Relaxed crystal structures

NaIr2Si2 (I4/mmm), relaxed in r2SCAN:
{"group": "I4/mmm", "cell": {"a": 4.074, "c": 9.798}, "sites": [["Na", "2a", 0, 0, 0], ["Ir", "4d", 0, 0.5, 0.25], ["Si", "4e", 0, 0, 0.3741]]}

MoIrSi (Pnma), relaxed in r2SCAN:
{"group": "Pnma", "cell": {"a": 6.226, "b": 3.848, "c": 7.099}, "sites": [["Mo", "4c", 0.0267, 0.25, 0.1699], ["Ir", "4c", 0.1455, 0.25, 0.5636], ["Si", "4c", 0.262, 0.25, 0.8785]]}

NiIrSi (Pnma), relaxed in r2SCAN:
{"group": "Pnma", "cell": {"a": 5.099, "b": 3.858, "c": 7.425}, "sites": [["Ni", "4c", 0.0317, 0.25, 0.2094], ["Ir", "4c", 0.1814, 0.25, 0.5651], ["Si", "4c", 0.2012, 0.25, 0.8897]]}
